Relaxed structures: YSi on AlGaAs2(001)

The contact is strained to fit the semiconductor's face, in one or more orientations, and the learned potential PET-MAD chose the terminations. DFT then relaxed each cell, with the semiconductor's middle held.

A periodic cell with two interfaces (Al16As36Ga16Si16Y25), relaxed in r2SCAN:
109
Lattice="8.0294 0 0 0 8.0294 0 2.0232 3.9724 38.4838" pbc="T T T"
As 2.007 0 0
As 6.022 0 0
As 2.007 4.015 0
As 6.022 4.015 0
Al 2.007 2.007 1.411
Al 6.022 2.007 1.411
Al 2.007 6.022 1.411
Al 6.022 6.022 1.411
As 4.015 2.007 2.822
As 8.029 2.007 2.822
As 4.015 6.022 2.822
As 8.029 6.022 2.822
Ga 4.015 4.015 4.245
Ga 8.029 4.015 4.245
Ga 4.015 8.029 4.245
Ga 8.029 8.029 4.245
As 2.007 4.008 5.63
As 2.007 8.024 5.629
As 6.022 4.009 5.676
As 6.022 8.025 5.656
Al 2.004 2.009 7.039
Al 2.004 6.006 7.037
Al 6.023 1.98 7.111
Al 6.023 6.037 7.11
As 3.979 1.969 8.502
As 8.063 1.967 8.507
As 3.978 6.042 8.5
As 8.064 6.045 8.505
Ga 4.04 4.007 10.011
Ga 8.024 4.007 10.011
Y 2.005 8.018 10.01
Ga 4.801 8.02 10.031
Ga 7.235 8.02 10.057
As 2.026 1.923 12.611
As 2.026 6.035 12.608
As 6.042 1.989 12.837
As 6.042 5.97 12.837
Y 4.036 3.979 12.904
Y 8.05 3.978 12.904
Y 4.08 7.993 12.97
Y 8.007 7.993 12.993
Y 2.033 1.967 15.533
Y 2.033 5.984 15.533
Y 6.044 1.973 15.634
Y 6.044 5.978 15.634
Si 4.02 3.976 16.267
Si 8.07 3.976 16.264
Si 4.025 7.99 16.265
Si 8.065 7.99 16.256
Si 2.031 3.975 17.861
Si 6.046 3.975 17.914
Si 2.032 7.989 17.854
Si 6.045 7.989 17.91
Y 4.03 1.967 18.579
Y 8.062 1.967 18.576
Y 4.03 5.983 18.579
Y 8.062 5.983 18.577
Y 2.033 3.974 20.864
Y 6.048 3.974 20.873
Y 2.031 7.989 20.864
Y 6.049 7.989 20.873
Si 4.039 5.982 21.595
Si 8.056 5.981 21.594
Si 4.039 9.995 21.595
Si 8.056 9.996 21.594
Si 2.031 5.981 23.213
Si 6.046 5.981 23.217
Si 2.031 9.997 23.213
Si 6.045 9.997 23.217
Y 4.038 3.974 23.908
Y 8.053 3.974 23.908
Y 4.038 7.989 23.908
Y 8.053 7.989 23.908
Y 2.03 5.981 26.107
Y 6.044 5.981 26.11
Y 2.03 9.995 26.107
Y 6.044 9.996 26.11
As 4.036 3.973 26.921
As 8.052 3.973 26.921
As 4.036 7.988 26.921
As 8.052 7.988 26.921
Al 4.034 5.981 28.547
Al 8.051 5.98 28.547
Al 4.034 9.995 28.547
Al 8.051 9.995 28.547
As 2.027 5.981 29.937
As 6.042 5.981 29.935
As 2.027 9.996 29.937
As 6.042 9.996 29.935
Ga 2.026 3.974 31.38
Ga 6.04 3.974 31.378
Ga 2.026 7.988 31.38
Ga 6.04 7.988 31.378
As 4.033 3.973 32.789
As 8.047 3.973 32.789
As 4.033 7.987 32.79
As 8.047 7.987 32.789
Al 4.03 5.98 34.228
Al 8.045 5.98 34.228
Al 4.03 9.994 34.228
Al 8.045 9.994 34.228
As 2.023 5.98 35.639
As 6.038 5.98 35.639
As 2.023 9.994 35.639
As 6.038 9.994 35.639
Ga 2.023 3.972 37.062
Ga 6.038 3.972 37.062
Ga 2.023 7.987 37.062
Ga 6.038 7.987 37.062
